Relaxed structures: P-4m2 Ga2AsP(100) [zincblende (110)] on F-43m GaAs(110)

1 cell of Ga2AsP(100) on 1 of GaAs(110), with [010] along [1-10]; the film is strained by +2.1% and +1.6% in the plane and −0.8% along its normal. The learned potential PET-MAD placed the film on the substrate, for up to three pairs of terminations. DFT then relaxed up to 6 Å on each side of the interface, with the rest of the substrate held and the rest of the film rigid, and the same atoms of each slab alone.

The interface (18 As, 24 Ga and 6 P atoms), relaxed in r2SCAN+rVV10:
48
Lattice="3.9949 0 0 0 5.6497 0 0 0 60.48" pbc="T T F"
As 3.987 1.229 7.381
Ga 1.99 2.421 8.05
Ga 3.994 0.015 9.534
As 1.995 4.246 9.634
As 3.994 1.387 11.6
Ga 1.997 2.811 11.631
Ga 0 0 13.613
As 1.998 4.237 13.613
As 0 1.412 15.611
Ga 1.998 2.825 15.611
Ga 0 0 17.608
As 1.998 4.237 17.608
As 0 1.412 19.606
Ga 1.998 2.825 19.606
Ga 0 0 21.603
As 1.998 4.237 21.603
As 0 1.412 23.601
Ga 1.998 2.825 23.601
Ga 0 0.001 25.604
As 1.998 4.238 25.587
As 3.994 1.408 27.605
Ga 1.996 2.825 27.575
Ga 3.993 0.002 29.619
As 1.995 4.229 29.571
P 3.994 1.399 31.533
Ga 1.998 2.74 31.504
As 1.997 4.219 33.443
Ga 0.001 0.007 33.462
P 3.993 1.397 35.39
Ga 1.996 2.741 35.385
Ga 3.992 0.004 37.321
As 1.994 4.217 37.323
P 3.993 1.394 39.262
Ga 1.996 2.746 39.265
Ga 3.992 0.004 41.204
As 1.994 4.217 41.206
P 3.993 1.394 43.144
Ga 1.996 2.746 43.147
Ga 3.992 0.004 45.086
As 1.994 4.217 45.088
P 3.993 1.394 47.027
Ga 1.996 2.746 47.029
Ga 3.994 5.64 48.944
As 1.995 4.188 48.994
P 3.991 1.402 50.883
Ga 1.996 2.748 51.011
Ga 3.985 5.249 52.384
As 1.987 4.072 53.099

The strained slab of P-4m2 Ga2AsP(100) [zincblende (110)] alone (6 As, 12 Ga and 6 P atoms), relaxed in r2SCAN+rVV10:
24
Lattice="3.9949 0 0 0 5.6497 0 0 0 35.84" pbc="T T F"
P 3.99 1.246 7.056
Ga 1.993 2.367 7.592
Ga 3.992 0.023 9.087
As 1.994 4.239 9.112
P 3.992 1.379 11.067
Ga 1.994 2.73 11.071
Ga 3.992 0.004 13.007
As 1.994 4.217 13.009
P 3.993 1.394 14.948
Ga 1.996 2.746 14.95
Ga 3.992 0.004 16.889
As 1.994 4.217 16.891
P 3.993 1.394 18.83
Ga 1.996 2.746 18.832
Ga 3.992 0.004 20.771
As 1.994 4.217 20.773
P 3.993 1.394 22.712
Ga 1.996 2.746 22.715
Ga 3.994 5.64 24.629
As 1.995 4.188 24.679
P 3.991 1.402 26.568
Ga 1.996 2.748 26.697
Ga 3.985 5.249 28.07
As 1.987 4.072 28.785

The interface (18 As, 24 Ga and 6 P atoms), relaxed in r2SCAN+rVV10:
48
Lattice="3.9949 0 0 0 5.6497 0 0 0 60.48" pbc="T T F"
As 3.987 1.229 7.41
Ga 1.99 2.421 8.079
Ga 3.994 0.015 9.563
As 1.995 4.246 9.663
As 3.994 1.387 11.629
Ga 1.997 2.811 11.661
Ga 0 0 13.642
As 1.998 4.237 13.642
As 0 1.412 15.64
Ga 1.998 2.825 15.64
Ga 0 0 17.637
As 1.998 4.237 17.637
As 0 1.412 19.635
Ga 1.998 2.825 19.635
Ga 0 0 21.632
As 1.998 4.237 21.632
As 0 1.412 23.63
Ga 1.998 2.825 23.63
As 2.001 4.233 25.629
Ga 0.005 5.645 25.62
As 0.008 1.41 27.61
Ga 2.006 2.822 27.63
As 2.01 4.229 29.629
Ga 0.013 5.646 29.599
As 0.013 1.401 31.594
Ga 2.012 2.825 31.644
Ga 0.016 5.563 33.528
P 2.012 4.222 33.554
As 0.017 1.391 35.47
Ga 2.015 2.828 35.482
P 2.016 4.214 37.411
Ga 0.019 5.566 37.413
As 0.017 1.388 39.354
Ga 2.015 2.825 39.352
P 2.016 4.214 41.293
Ga 0.019 5.566 41.296
As 0.017 1.388 43.237
Ga 2.015 2.825 43.235
P 2.016 4.214 45.176
Ga 0.019 5.566 45.178
As 0.017 1.388 47.119
Ga 2.015 2.825 47.117
P 2.015 4.196 49.056
Ga 0.019 5.553 49.052
As 0.016 1.401 51.009
Ga 2.015 2.834 51.036
Ga 0.011 5.191 52.543
P 2.008 4.061 53.07

The strained slab of P-4m2 Ga2AsP(100) [zincblende (110)] alone (6 As, 12 Ga and 6 P atoms), relaxed in r2SCAN+rVV10:
24
Lattice="3.9949 0 0 0 5.6497 0 0 0 35.84" pbc="T T F"
As 0.016 1.248 7.052
Ga 2.014 2.417 7.781
Ga 0.019 5.571 9.14
P 2.017 4.226 9.265
As 0.02 1.367 11.155
Ga 2.017 2.819 11.21
P 2.016 4.214 13.125
Ga 0.019 5.566 13.128
As 0.017 1.388 15.069
Ga 2.015 2.825 15.067
P 2.016 4.214 17.008
Ga 0.019 5.566 17.01
Ga 2.015 2.825 18.949
As 0.017 1.388 18.951
P 2.016 4.214 20.89
Ga 0.019 5.566 20.892
As 0.017 1.388 22.833
Ga 2.015 2.825 22.831
P 2.015 4.196 24.77
Ga 0.019 5.553 24.766
As 0.016 1.401 26.724
Ga 2.015 2.834 26.751
Ga 0.011 5.191 28.258
P 2.008 4.061 28.785
